Relaxed structures from a DFT study of these cases:
- a 2-atom Ir cluster on hydroxylated α-Al2O3(0001), with 15.3 bridging OH per nm²
- a single Ir adatom on hydroxylated α-Al2O3(0001), with 15.3 bridging OH per nm²
- a 3-atom Ir cluster on hydroxylated α-Al2O3(0001), with 15.3 bridging OH per nm²
- a 4-atom Ir cluster on hydroxylated α-Al2O3(0001), with 15.3 bridging OH per nm²
- a 5-atom Ir cluster on hydroxylated α-Al2O3(0001), with 15.3 bridging OH per nm²
- a 6-atom Ir cluster on hydroxylated α-Al2O3(0001), with 15.3 bridging OH per nm²

They can include metastable forms and reference structures, such as a clean host or a free molecule. Learned potentials proposed many of the starting structures, and made any amorphous part.

A slab (Al49H21Ir5O84, net moment 5 μB), relaxed in r2SCAN+rVV10 with the first 35 atoms held:
159
Lattice="12.5758 0 0 -6.2879 10.891 0 0 0 26" pbc="T T F"
Al 0.001 0 2
Al 8.085 1.556 2
Al 3.594 3.112 2
Al -0.897 4.668 2
Al 7.187 6.224 2
Al 2.696 7.78 2
Al -1.796 9.336 2
O 11.002 0.59 2.137
O 1.299 1.069 2.137
O 3.871 1.453 2.137
O 6.511 2.146 2.137
O 9.383 2.625 2.137
O -0.621 3.009 2.137
O 2.019 3.702 2.137
O 4.892 4.181 2.137
O 7.464 4.565 2.137
O -2.472 5.258 2.137
O 0.401 5.737 2.137
O 2.972 6.121 2.137
O 5.612 6.814 2.137
O -4.091 7.293 2.137
O -1.519 7.677 2.137
O 1.121 8.369 2.137
O 3.994 8.848 2.137
O 6.565 9.233 2.137
O -3.37 9.925 2.137
O -0.498 10.404 2.137
O 2.074 10.788 2.137
Al 5.39 1.038 3.002
Al 0.899 2.594 3.002
Al 8.984 4.149 3.002
Al 4.492 5.705 3.002
Al 0.001 7.261 3.002
Al -4.49 8.817 3.002
Al 3.594 10.373 3.002
Al 2.695 0.519 3.284
Al 10.781 2.074 3.282
Al 6.287 3.629 3.28
Al 1.798 5.187 3.281
Al -2.692 6.744 3.28
Al 5.389 8.3 3.28
Al 0.899 9.854 3.282
O 4.276 0.067 4.283
O 6.787 0.562 4.282
O 9.596 0.936 4.279
O -0.215 1.622 4.281
O 2.298 2.113 4.28
O 5.107 2.489 4.282
O 7.867 3.176 4.284
O 10.38 3.671 4.282
O 0.615 4.043 4.276
O 3.379 4.732 4.279
O 5.891 5.225 4.276
O 8.699 5.598 4.279
O -1.116 6.287 4.281
O 1.399 6.784 4.276
O 4.209 7.156 4.277
O 6.974 7.845 4.276
O -3.092 8.337 4.281
O -0.283 8.713 4.278
O 2.477 9.403 4.277
O 4.993 9.895 4.277
O -4.775 10.266 4.281
Al -0.893 4.665 5.15
Al 7.186 6.223 5.127
Al 0 -0.001 5.159
Al 8.083 1.554 5.153
Al 3.594 3.11 5.152
Al 2.694 7.78 5.153
Al -1.792 9.337 5.158
Al 5.386 1.037 5.62
Al 0.896 2.588 5.615
Al 8.981 4.143 5.608
Al 4.487 5.707 5.611
Al 0.005 7.264 5.611
Al -4.488 8.819 5.609
Al 3.59 10.38 5.61
O 5.81 6.715 6.449
O 3.797 8.744 6.449
O 8.357 0.123 6.463
O 11.187 0.482 6.463
O 1.111 0.956 6.471
O 3.871 1.677 6.475
O 6.687 2.037 6.489
O 9.188 2.52 6.475
O -0.624 3.236 6.463
O 2.202 3.589 6.462
O 4.705 4.077 6.466
O 7.455 4.772 6.465
O -2.298 5.147 6.477
O 0.22 5.63 6.459
O 2.969 6.343 6.456
O 8.306 7.172 6.471
O -1.514 7.905 6.457
O 1.307 8.255 6.468
O 6.561 9.443 6.463
O -3.182 9.812 6.466
O -0.682 10.3 6.474
Al 2.694 0.512 7.405
Al 10.782 2.082 7.397
Al 6.264 3.624 7.409
Al 1.806 5.189 7.393
Al -2.657 6.757 7.382
Al 5.36 8.311 7.364
Al 0.901 9.847 7.396
Al 12.549 0.02 7.742
Al 8.075 1.562 7.723
Al 3.554 3.124 7.721
Al -0.891 4.692 7.719
Al 7.171 6.211 7.665
Al 2.682 7.794 7.733
Al -1.817 9.353 7.741
O 4.245 7.324 8.532
H 7.598 8.432 8.489
O 6.952 0.444 8.63
O 9.615 1.108 8.568
O -0.434 1.549 8.627
O 2.427 1.997 8.6
O 5.085 2.692 8.627
O 7.691 3.117 8.595
O -2.054 3.593 8.596
O 0.634 4.212 8.568
O 3.173 4.654 8.618
H 8.901 4.775 8.559
O 6.034 5.139 8.58
H 3.919 5.278 8.636
O 8.71 5.738 8.63
O -1.312 6.209 8.603
O 1.559 6.667 8.613
O 6.863 7.786 8.597
O -2.97 8.204 8.564
O -0.274 8.877 8.567
O 2.278 9.321 8.621
O 5.132 9.768 8.575
H 3.043 9.921 8.643
O -4.768 10.42 8.551
O -2.228 10.867 8.637
H 4.811 0.589 8.701
H 0.326 2.155 8.668
H -0.576 6.84 8.669
H 7.344 0.114 9.443
H 9.839 1.261 9.485
H 2.753 1.724 9.46
H 5.09 3.105 9.494
H 7.426 3.05 9.515
H -1.738 3.339 9.466
H 0.801 4.453 9.479
H 6.279 5.119 9.518
H 1.929 6.406 9.461
H 4.459 7.446 9.476
H -2.818 7.926 9.478
H -0.117 9.063 9.492
H 5.298 9.531 9.501
H -4.604 10.487 9.493
Ir 6.774 7.64 10.747
Ir 8.462 5.988 10.75
Ir 4.752 8.112 11.847
Ir 8.29 5.844 13.074
Ir 6.637 7.476 13.197

A slab (Al49H21Ir5O84, net moment 3 μB), relaxed in PBEsol with the first 35 atoms held:
159
Lattice="12.5758 0 0 -6.2879 10.891 0 0 0 26" pbc="T T F"
Al 0.001 0 2
Al 8.085 1.556 2
Al 3.594 3.112 2
Al -0.897 4.668 2
Al 7.187 6.224 2
Al 2.696 7.78 2
Al -1.796 9.336 2
O 11.002 0.59 2.137
O 1.299 1.069 2.137
O 3.871 1.453 2.137
O 6.511 2.146 2.137
O 9.383 2.625 2.137
O -0.621 3.009 2.137
O 2.019 3.702 2.137
O 4.892 4.181 2.137
O 7.464 4.565 2.137
O -2.472 5.258 2.137
O 0.401 5.737 2.137
O 2.972 6.121 2.137
O 5.612 6.814 2.137
O -4.091 7.293 2.137
O -1.519 7.677 2.137
O 1.121 8.369 2.137
O 3.994 8.848 2.137
O 6.565 9.233 2.137
O -3.37 9.925 2.137
O -0.498 10.404 2.137
O 2.074 10.788 2.137
Al 5.39 1.038 3.002
Al 0.899 2.594 3.002
Al 8.984 4.149 3.002
Al 4.492 5.705 3.002
Al 0.001 7.261 3.002
Al -4.49 8.817 3.002
Al 3.594 10.373 3.002
Al 2.693 0.521 3.29
Al 10.78 2.076 3.293
Al 6.289 3.632 3.293
Al 1.797 5.186 3.295
Al -2.695 6.74 3.293
Al 5.392 8.297 3.296
Al 0.902 9.854 3.288
O 4.268 0.069 4.278
O 6.788 0.554 4.281
O 9.599 0.929 4.286
O -0.221 1.622 4.286
O 2.296 2.113 4.289
O 5.1 2.488 4.288
O 7.871 3.182 4.282
O 10.381 3.669 4.285
O 0.617 4.045 4.288
O 3.376 4.737 4.293
O 5.889 5.224 4.291
O 8.703 5.603 4.288
O -1.111 6.288 4.285
O 1.4 6.783 4.295
O 4.214 7.159 4.297
O 6.97 7.846 4.293
O -3.099 8.342 4.285
O -0.272 8.711 4.288
O 2.483 9.398 4.293
O 4.988 9.887 4.296
O -4.773 10.267 4.295
Al -1.797 9.335 5.134
Al 12.572 0 5.171
Al 8.085 1.558 5.153
Al 3.587 3.114 5.178
Al -0.9 4.666 5.167
Al 7.191 6.222 5.172
Al 2.703 7.775 5.168
Al 5.383 1.053 5.609
Al 0.89 2.601 5.62
Al 8.983 4.146 5.625
Al 4.497 5.697 5.632
Al 0.002 7.255 5.627
Al -4.497 8.817 5.633
Al 3.597 10.37 5.627
O 6.708 2.046 6.444
O -1.549 7.885 6.434
O -0.714 10.299 6.445
O 8.364 0.098 6.479
O 11.184 0.47 6.496
O 1.091 0.964 6.467
O 3.864 1.648 6.499
O 9.206 2.506 6.474
O -0.623 3.233 6.48
O 2.209 3.58 6.487
O 4.705 4.059 6.489
O 7.467 4.791 6.481
O -2.286 5.139 6.484
O 0.223 5.631 6.487
O 2.974 6.342 6.488
O 5.799 6.701 6.492
O 8.303 7.19 6.492
O 1.337 8.268 6.5
O 3.799 8.753 6.535
O 6.561 9.456 6.491
O -3.183 9.834 6.512
Al 0.858 9.871 7.349
Al 2.632 0.536 7.386
Al 10.786 2.066 7.421
Al 6.3 3.625 7.413
Al 1.806 5.168 7.418
Al -2.694 6.725 7.426
Al 5.406 8.293 7.431
Al 8.076 1.578 7.731
Al -1.808 9.296 7.694
Al 12.558 0.012 7.773
Al 3.583 3.11 7.785
Al -0.917 4.679 7.753
Al 7.167 6.24 7.764
Al 2.691 7.769 7.762
O -0.241 8.805 8.438
O 6.888 0.449 8.49
H 5.032 0.623 8.568
O 9.602 1.066 8.595
O 2.465 1.954 8.615
O 5.146 2.62 8.571
O 7.674 3.096 8.643
O 10.519 3.544 8.636
O 0.63 4.191 8.598
O 6.027 5.103 8.633
O 8.711 5.756 8.607
O -1.317 6.206 8.643
O 4.234 7.298 8.605
O -2.927 8.232 8.645
O -4.736 10.438 8.601
O -0.415 1.551 8.656
H 0.349 2.176 8.662
H 8.439 3.72 8.679
O 3.177 4.649 8.661
H 3.957 5.254 8.681
O 1.557 6.664 8.663
H -0.562 6.838 8.671
O 6.775 7.773 8.665
H 7.537 8.401 8.695
O 5.138 9.773 8.671
H 3.14 9.93 8.808
O -2 10.858 8.765
O 2.354 9.308 8.866
H -0.132 8.9 9.429
H 6.957 0.326 9.482
H 9.7 1.344 9.518
H 5.343 2.68 9.519
H -1.654 3.241 9.467
H 0.792 4.458 9.514
H 6.401 4.783 9.469
H 8.888 6.047 9.513
H 1.972 6.332 9.478
H 4.424 7.525 9.526
H -2.523 8.023 9.513
H 5.572 9.478 9.491
H 2.561 1.703 9.578
H -4.58 10.703 9.557
Ir 1.396 9.499 10.745
Ir -1.966 10.69 10.819
Ir 2.433 0.554 11.645
Ir 6.484 0.384 11.709
Ir -0.668 8.889 11.735

A slab (Al49H21Ir5O84, net moment 3 μB), relaxed in rev-vdW-DF2 with the first 35 atoms held:
159
Lattice="12.5758 0 0 -6.2879 10.891 0 0 0 26" pbc="T T F"
Al 0.001 0 2
Al 8.085 1.556 2
Al 3.594 3.112 2
Al -0.897 4.668 2
Al 7.187 6.224 2
Al 2.696 7.78 2
Al -1.796 9.336 2
O 11.002 0.59 2.137
O 1.299 1.069 2.137
O 3.871 1.453 2.137
O 6.511 2.146 2.137
O 9.383 2.625 2.137
O -0.621 3.009 2.137
O 2.019 3.702 2.137
O 4.892 4.181 2.137
O 7.464 4.565 2.137
O -2.472 5.258 2.137
O 0.401 5.737 2.137
O 2.972 6.121 2.137
O 5.612 6.814 2.137
O -4.091 7.293 2.137
O -1.519 7.677 2.137
O 1.121 8.369 2.137
O 3.994 8.848 2.137
O 6.565 9.233 2.137
O -3.37 9.925 2.137
O -0.498 10.404 2.137
O 2.074 10.788 2.137
Al 5.39 1.038 3.002
Al 0.899 2.594 3.002
Al 8.984 4.149 3.002
Al 4.492 5.705 3.002
Al 0.001 7.261 3.002
Al -4.49 8.817 3.002
Al 3.594 10.373 3.002
Al 2.693 0.521 3.299
Al 10.78 2.076 3.301
Al 6.289 3.633 3.301
Al 1.797 5.186 3.303
Al -2.695 6.74 3.301
Al 5.392 8.297 3.304
Al 0.902 9.854 3.296
O 4.268 0.068 4.289
O 6.79 0.555 4.29
O 9.6 0.931 4.296
O -0.221 1.622 4.297
O 2.298 2.113 4.3
O 5.1 2.489 4.299
O 7.87 3.18 4.292
O 10.383 3.668 4.296
O 0.616 4.047 4.299
O 3.376 4.737 4.303
O 5.891 5.224 4.301
O 8.703 5.604 4.299
O -1.112 6.287 4.296
O 1.401 6.782 4.304
O 4.213 7.16 4.307
O 6.969 7.845 4.303
O -3.097 8.342 4.295
O -0.273 8.713 4.297
O 2.482 9.396 4.303
O 4.991 9.888 4.306
O -4.773 10.269 4.304
Al -1.796 9.336 5.15
Al 12.573 0.001 5.185
Al 8.086 1.558 5.168
Al 3.587 3.116 5.191
Al -0.899 4.666 5.182
Al 7.191 6.222 5.187
Al 2.703 7.775 5.183
Al 5.383 1.053 5.626
Al 0.891 2.6 5.638
Al 8.983 4.147 5.642
Al 4.497 5.698 5.649
Al 0.002 7.256 5.643
Al -4.497 8.817 5.65
Al 3.599 10.37 5.643
O 8.365 0.097 6.497
O 11.184 0.472 6.514
O 1.096 0.964 6.489
O 3.866 1.649 6.521
O 6.706 2.047 6.466
O 9.208 2.508 6.496
O -0.623 3.231 6.503
O 2.208 3.584 6.506
O 4.708 4.061 6.51
O 7.466 4.788 6.504
O -2.287 5.141 6.505
O 0.225 5.632 6.508
O 2.974 6.341 6.511
O 5.799 6.702 6.513
O 8.304 7.19 6.511
O -1.546 7.887 6.459
O 1.334 8.27 6.518
O 6.561 9.453 6.511
O -3.185 9.834 6.531
O -0.711 10.301 6.465
O 3.802 8.753 6.554
Al 2.638 0.534 7.417
Al 10.788 2.066 7.448
Al 6.3 3.623 7.44
Al 1.805 5.171 7.446
Al -2.693 6.728 7.45
Al 0.861 9.871 7.374
Al 5.407 8.292 7.46
Al -1.809 9.305 7.722
Al 12.559 0.012 7.796
Al 8.079 1.577 7.757
Al 3.582 3.115 7.807
Al -0.917 4.68 7.781
Al 7.169 6.239 7.79
Al 2.691 7.774 7.789
O 6.895 0.449 8.521
O -0.244 8.818 8.474
H 4.988 0.641 8.61
O 9.604 1.067 8.626
O 2.456 1.965 8.64
O 5.141 2.619 8.608
O 0.629 4.194 8.63
O 8.713 5.758 8.637
O 4.232 7.3 8.637
O -4.738 10.438 8.629
O -0.413 1.546 8.686
H 0.346 2.172 8.708
O 7.674 3.091 8.675
O 10.515 3.549 8.664
H 8.435 3.714 8.723
O 3.177 4.648 8.693
O 6.025 5.104 8.663
H 3.95 5.256 8.727
O -1.316 6.206 8.675
O 1.548 6.673 8.688
H -0.557 6.83 8.715
O 6.777 7.769 8.696
O -2.931 8.237 8.671
H 7.537 8.393 8.742
O 5.137 9.778 8.697
H 3.128 9.934 8.829
O -2.026 10.863 8.793
O 2.349 9.31 8.882
H 6.963 0.334 9.506
H -1.7 3.276 9.522
H 6.37 4.813 9.522
H 1.915 6.37 9.535
H -2.556 8.024 9.548
H -0.123 8.908 9.457
H 5.53 9.511 9.545
H 9.708 1.324 9.554
H 2.548 1.744 9.601
H 5.328 2.708 9.555
H 0.792 4.432 9.554
H 8.886 6.024 9.552
H 4.42 7.504 9.564
H -4.601 10.685 9.583
Ir 1.415 9.492 10.819
Ir -1.973 10.685 10.896
Ir 6.496 0.399 11.782
Ir 2.422 0.532 11.763
Ir -0.659 8.873 11.823

A slab (Al49H21Ir5O84, net moment 5 μB), relaxed in PBEsol with the first 35 atoms held:
159
Lattice="12.5758 0 0 -6.2879 10.891 0 0 0 26" pbc="T T F"
Al 0.001 0 2
Al 8.085 1.556 2
Al 3.594 3.112 2
Al -0.897 4.668 2
Al 7.187 6.224 2
Al 2.696 7.78 2
Al -1.796 9.336 2
O 11.002 0.59 2.137
O 1.299 1.069 2.137
O 3.871 1.453 2.137
O 6.511 2.146 2.137
O 9.383 2.625 2.137
O -0.621 3.009 2.137
O 2.019 3.702 2.137
O 4.892 4.181 2.137
O 7.464 4.565 2.137
O -2.472 5.258 2.137
O 0.401 5.737 2.137
O 2.972 6.121 2.137
O 5.612 6.814 2.137
O -4.091 7.293 2.137
O -1.519 7.677 2.137
O 1.121 8.369 2.137
O 3.994 8.848 2.137
O 6.565 9.233 2.137
O -3.37 9.925 2.137
O -0.498 10.404 2.137
O 2.074 10.788 2.137
Al 5.39 1.038 3.002
Al 0.899 2.594 3.002
Al 8.984 4.149 3.002
Al 4.492 5.705 3.002
Al 0.001 7.261 3.002
Al -4.49 8.817 3.002
Al 3.594 10.373 3.002
Al 2.695 0.519 3.295
Al 10.782 2.074 3.294
Al 6.288 3.629 3.291
Al 1.796 5.186 3.294
Al -2.691 6.744 3.292
Al 5.389 8.302 3.291
Al 0.898 9.854 3.292
O 4.274 0.068 4.292
O 6.786 0.557 4.285
O 9.601 0.934 4.287
O -0.215 1.622 4.292
O 2.298 2.111 4.29
O 5.108 2.491 4.291
O 7.866 3.18 4.294
O 10.38 3.669 4.288
O 0.619 4.043 4.288
O 3.379 4.736 4.293
O 5.889 5.228 4.289
O 8.701 5.597 4.287
O -1.115 6.289 4.29
O 1.398 6.779 4.284
O 4.213 7.157 4.292
O 6.965 7.848 4.288
O -3.095 8.337 4.287
O -0.283 8.711 4.285
O 2.478 9.405 4.285
O 4.992 9.893 4.288
O -4.773 10.267 4.29
Al 7.189 6.229 5.135
Al 0.002 0 5.175
Al 8.086 1.549 5.164
Al 3.591 3.11 5.169
Al -0.892 4.665 5.17
Al 2.689 7.781 5.155
Al -1.793 9.331 5.171
Al 5.38 1.027 5.621
Al 0.898 2.59 5.633
Al 8.993 4.144 5.621
Al 4.484 5.714 5.627
Al -0.005 7.258 5.626
Al -4.486 8.825 5.625
Al 3.591 10.38 5.623
O 8.359 0.125 6.478
O 11.19 0.476 6.487
O 1.117 0.957 6.495
O 3.878 1.686 6.493
O 6.691 2.022 6.481
O 9.193 2.517 6.486
O -0.625 3.233 6.481
O 2.209 3.589 6.489
O 4.715 4.092 6.491
O 7.445 4.782 6.477
O -2.289 5.147 6.487
O 0.218 5.628 6.483
O 2.966 6.344 6.483
O 5.795 6.701 6.518
O 8.311 7.18 6.466
O -1.52 7.903 6.481
O 1.304 8.257 6.473
O 3.801 8.74 6.471
O 6.564 9.448 6.482
O -3.182 9.816 6.49
O -0.68 10.295 6.483
Al 2.704 0.516 7.435
Al 10.785 2.072 7.419
Al 6.28 3.594 7.354
Al 1.791 5.181 7.429
Al -2.664 6.747 7.436
Al 5.365 8.331 7.389
Al 0.904 9.854 7.413
Al 7.234 6.222 7.679
Al 2.659 7.787 7.73
Al 12.558 0.021 7.775
Al 8.065 1.578 7.758
Al 3.568 3.135 7.763
Al -0.922 4.688 7.758
Al -1.812 9.357 7.763
O 6.923 0.453 8.636
O 9.603 1.09 8.595
O 2.444 1.992 8.644
O 5.134 2.733 8.616
O 7.661 3.154 8.622
O 10.501 3.559 8.624
H 8.465 3.734 8.621
O 0.616 4.187 8.598
O 8.734 5.768 8.589
O 1.539 6.669 8.64
O 4.224 7.335 8.643
O 6.81 7.772 8.608
O -2.967 8.232 8.627
O -0.262 8.865 8.587
O 2.283 9.322 8.634
O 5.137 9.768 8.628
O -4.759 10.398 8.598
H 4.865 0.598 8.692
O -0.426 1.553 8.661
H 0.331 2.187 8.688
O 3.146 4.648 8.665
O -1.299 6.222 8.652
H -0.528 6.838 8.672
H 7.541 8.441 8.736
H 3.053 9.941 8.659
O -2.203 10.887 8.662
O 6.14 5.214 8.823
H 3.866 5.302 8.79
H 6.706 4.629 9.38
H 7.306 0.159 9.478
H 9.808 1.286 9.519
H 2.82 1.7 9.489
H 5.245 3.068 9.522
H -1.713 3.284 9.481
H 0.806 4.449 9.51
H 8.758 6.012 9.535
H 1.918 6.446 9.509
H -2.657 7.95 9.503
H -0.075 9.072 9.513
H 5.399 9.503 9.547
H -4.636 10.576 9.543
H 4.088 7.732 9.561
Ir 5.993 6.828 10.311
Ir 4.15 7.516 12.046
Ir 6.194 8.69 11.954
Ir 5.352 5.511 12.33
Ir 7.419 6.678 12.29

A slab (Al49H21Ir5O84, net moment 5 μB), relaxed in rev-vdW-DF2 with the first 35 atoms held:
159
Lattice="12.5758 0 0 -6.2879 10.891 0 0 0 26" pbc="T T F"
Al 0.001 0 2
Al 8.085 1.556 2
Al 3.594 3.112 2
Al -0.897 4.668 2
Al 7.187 6.224 2
Al 2.696 7.78 2
Al -1.796 9.336 2
O 11.002 0.59 2.137
O 1.299 1.069 2.137
O 3.871 1.453 2.137
O 6.511 2.146 2.137
O 9.383 2.625 2.137
O -0.621 3.009 2.137
O 2.019 3.702 2.137
O 4.892 4.181 2.137
O 7.464 4.565 2.137
O -2.472 5.258 2.137
O 0.401 5.737 2.137
O 2.972 6.121 2.137
O 5.612 6.814 2.137
O -4.091 7.293 2.137
O -1.519 7.677 2.137
O 1.121 8.369 2.137
O 3.994 8.848 2.137
O 6.565 9.233 2.137
O -3.37 9.925 2.137
O -0.498 10.404 2.137
O 2.074 10.788 2.137
Al 5.39 1.038 3.002
Al 0.899 2.594 3.002
Al 8.984 4.149 3.002
Al 4.492 5.705 3.002
Al 0.001 7.261 3.002
Al -4.49 8.817 3.002
Al 3.594 10.373 3.002
Al 2.695 0.519 3.303
Al 10.782 2.075 3.302
Al 6.288 3.629 3.299
Al 1.796 5.186 3.302
Al -2.691 6.743 3.3
Al 5.389 8.302 3.298
Al 0.897 9.854 3.299
O 4.273 0.066 4.302
O 6.787 0.557 4.294
O 9.6 0.935 4.297
O -0.216 1.622 4.301
O 2.299 2.111 4.3
O 5.107 2.492 4.301
O 7.865 3.179 4.303
O 10.382 3.669 4.299
O 0.618 4.044 4.298
O 3.378 4.735 4.303
O 5.891 5.228 4.3
O 8.7 5.599 4.296
O -1.116 6.288 4.3
O 1.4 6.779 4.293
O 4.212 7.157 4.301
O 6.964 7.846 4.299
O -3.093 8.336 4.298
O -0.284 8.712 4.295
O 2.476 9.404 4.294
O 4.993 9.893 4.297
O -4.773 10.268 4.299
Al 0.002 0.001 5.187
Al 8.085 1.55 5.179
Al 3.591 3.109 5.184
Al -0.892 4.665 5.185
Al 7.189 6.228 5.152
Al 2.69 7.781 5.168
Al -1.793 9.331 5.186
Al 5.38 1.026 5.638
Al 0.898 2.591 5.649
Al 8.993 4.144 5.638
Al 4.483 5.712 5.644
Al -0.005 7.258 5.642
Al -4.485 8.825 5.64
Al 3.59 10.382 5.639
O 8.357 0.121 6.499
O 11.19 0.479 6.504
O 1.119 0.958 6.513
O 3.876 1.683 6.513
O 6.691 2.024 6.499
O 9.195 2.517 6.506
O -0.625 3.231 6.503
O 2.208 3.592 6.509
O 4.716 4.09 6.512
O 7.446 4.78 6.499
O -2.29 5.15 6.504
O 0.219 5.629 6.505
O 2.968 6.343 6.506
O 5.79 6.701 6.541
O 8.308 7.181 6.489
O -1.522 7.9 6.503
O 1.303 8.259 6.492
O 3.803 8.741 6.489
O 6.564 9.447 6.5
O -3.183 9.818 6.509
O -0.679 10.295 6.504
Al 10.785 2.072 7.448
Al 6.282 3.593 7.383
Al 5.367 8.333 7.41
Al 0.903 9.853 7.442
Al 2.703 0.516 7.462
Al 1.793 5.181 7.458
Al -2.667 6.746 7.459
Al 7.228 6.222 7.71
Al 12.56 0.025 7.796
Al 8.067 1.575 7.784
Al 3.569 3.135 7.79
Al -0.921 4.687 7.785
Al 2.658 7.787 7.75
Al -1.813 9.356 7.79
O 9.605 1.09 8.625
O 5.132 2.719 8.641
O 0.617 4.192 8.63
O 8.731 5.766 8.615
O 6.806 7.772 8.645
O -0.264 8.867 8.619
O -4.763 10.404 8.63
O 6.921 0.455 8.663
H 4.854 0.601 8.735
O -0.423 1.551 8.691
O 2.438 1.997 8.67
H 0.331 2.181 8.732
O 7.662 3.142 8.654
O 10.5 3.563 8.653
H 8.458 3.727 8.667
O 3.149 4.646 8.696
O -1.301 6.219 8.684
O 1.54 6.673 8.668
H -0.534 6.833 8.718
O 4.219 7.347 8.677
O -2.968 8.233 8.658
O 2.286 9.319 8.664
O 5.136 9.776 8.651
H 3.047 9.941 8.699
O -2.205 10.884 8.693
O 6.121 5.206 8.836
H 3.875 5.285 8.841
H 7.54 8.431 8.773
H 6.663 4.644 9.433
H 7.266 0.187 9.53
H 2.778 1.733 9.54
H -1.751 3.311 9.532
H 0.799 4.436 9.549
H -2.68 7.972 9.548
H 9.805 1.264 9.556
H 5.251 3.018 9.558
H 8.788 5.988 9.563
H 1.896 6.463 9.55
H 4.066 7.782 9.563
H -0.079 9.053 9.55
H 5.397 9.532 9.57
H -4.634 10.582 9.575
Ir 5.967 6.827 10.372
Ir 6.198 8.677 12.047
Ir 4.126 7.511 12.147
Ir 5.318 5.472 12.382
Ir 7.416 6.63 12.35

A slab (Al49H21Ir6O84, net moment 4 μB), relaxed in r2SCAN+rVV10 with the first 35 atoms held:
160
Lattice="12.5758 0 0 -6.2879 10.891 0 0 0 26" pbc="T T F"
Al 0.001 0 2
Al 8.085 1.556 2
Al 3.594 3.112 2
Al -0.897 4.668 2
Al 7.187 6.224 2
Al 2.696 7.78 2
Al -1.796 9.336 2
O 11.002 0.59 2.137
O 1.299 1.069 2.137
O 3.871 1.453 2.137
O 6.511 2.146 2.137
O 9.383 2.625 2.137
O -0.621 3.009 2.137
O 2.019 3.702 2.137
O 4.892 4.181 2.137
O 7.464 4.565 2.137
O -2.472 5.258 2.137
O 0.401 5.737 2.137
O 2.972 6.121 2.137
O 5.612 6.814 2.137
O -4.091 7.293 2.137
O -1.519 7.677 2.137
O 1.121 8.369 2.137
O 3.994 8.848 2.137
O 6.565 9.233 2.137
O -3.37 9.925 2.137
O -0.498 10.404 2.137
O 2.074 10.788 2.137
Al 5.39 1.038 3.002
Al 0.899 2.594 3.002
Al 8.984 4.149 3.002
Al 4.492 5.705 3.002
Al 0.001 7.261 3.002
Al -4.49 8.817 3.002
Al 3.594 10.373 3.002
Al 2.696 0.518 3.28
Al 10.781 2.074 3.278
Al 6.287 3.631 3.279
Al 1.799 5.187 3.279
Al -2.694 6.745 3.279
Al 5.39 8.299 3.279
Al 0.898 9.853 3.28
O 4.277 0.066 4.283
O 6.788 0.56 4.28
O 9.598 0.935 4.278
O -0.215 1.622 4.28
O 2.298 2.114 4.278
O 5.108 2.487 4.281
O 7.87 3.176 4.278
O 10.382 3.673 4.281
O 0.616 4.044 4.278
O 3.376 4.733 4.278
O 5.89 5.226 4.274
O 8.702 5.598 4.283
O -1.114 6.288 4.281
O 1.397 6.783 4.279
O 4.206 7.155 4.277
O 6.969 7.845 4.274
O -3.09 8.338 4.279
O -0.285 8.711 4.282
O 2.479 9.402 4.281
O 4.991 9.895 4.276
O -4.774 10.267 4.277
Al 8.085 1.555 5.14
Al -0.891 4.668 5.143
Al 7.181 6.224 5.149
Al 3.594 3.11 5.151
Al 2.695 7.778 5.157
Al -1.796 9.336 5.16
Al -6.286 10.888 5.152
Al 5.388 1.034 5.617
Al 0.903 2.588 5.612
Al 8.984 4.156 5.606
Al 4.484 5.711 5.609
Al 0.004 7.264 5.608
Al -4.496 8.821 5.609
Al 3.593 10.365 5.609
O 8.289 7.181 6.444
O 8.361 0.121 6.459
O 11.184 0.475 6.461
O 1.115 0.957 6.462
O 3.873 1.677 6.469
O 6.699 2.039 6.477
O 9.199 2.528 6.471
O -0.625 3.229 6.458
O 2.202 3.588 6.466
O 4.697 4.076 6.454
O 7.457 4.772 6.458
O -2.273 5.149 6.485
O 0.216 5.631 6.471
O 2.967 6.345 6.462
O 5.797 6.695 6.46
O -1.516 7.889 6.473
O 1.305 8.258 6.468
O 3.809 8.738 6.463
O 6.561 9.455 6.458
O -3.181 9.809 6.465
O -0.682 10.295 6.474
Al 2.699 0.512 7.399
Al 10.785 2.055 7.374
Al 6.254 3.639 7.368
Al 1.814 5.185 7.406
Al -2.722 6.757 7.364
Al 5.395 8.293 7.397
Al 0.9 9.847 7.407
Al 12.558 0.009 7.726
Al 8.084 1.541 7.697
Al 3.566 3.125 7.725
Al -0.887 4.668 7.701
Al 7.162 6.238 7.726
Al 2.683 7.802 7.73
Al -1.82 9.349 7.744
H 8.423 3.787 8.497
O 8.73 5.758 8.512
H -0.465 6.862 8.545
O 6.945 0.461 8.61
O 9.616 1.129 8.574
O -0.409 1.548 8.604
O 2.438 1.998 8.6
H 0.368 2.133 8.631
O 5.118 2.676 8.586
O 7.719 3.113 8.611
O 0.636 4.216 8.568
O 3.18 4.653 8.618
O 6.058 5.097 8.602
O -1.222 6.242 8.648
O 1.537 6.677 8.592
O 4.221 7.317 8.562
O 6.764 7.76 8.612
O -2.955 8.205 8.578
O -0.273 8.88 8.579
O 2.273 9.323 8.621
O 5.133 9.779 8.594
O -4.766 10.431 8.564
O -2.223 10.872 8.631
H 4.814 0.598 8.681
O -1.984 3.559 8.658
H 3.929 5.271 8.656
H 7.518 8.372 8.655
H 3.026 9.936 8.675
H -1.452 3.133 9.358
H 7.289 0.229 9.478
H 9.714 1.424 9.488
H 2.771 1.745 9.464
H 5.208 3.032 9.475
H 0.737 4.434 9.498
H 6.399 4.861 9.484
H 8.895 5.859 9.466
H 1.812 6.435 9.48
H 4.405 7.505 9.482
H -2.747 7.922 9.484
H -0.116 9.102 9.497
H 5.455 9.532 9.464
H -4.595 10.633 9.484
Ir 7.705 3.134 10.771
Ir -1.509 6.155 10.782
Ir 9.819 4.166 11.002
Ir 7.319 3.562 13.04
Ir -1.936 6.572 13.049
Ir 9.374 4.631 13.203
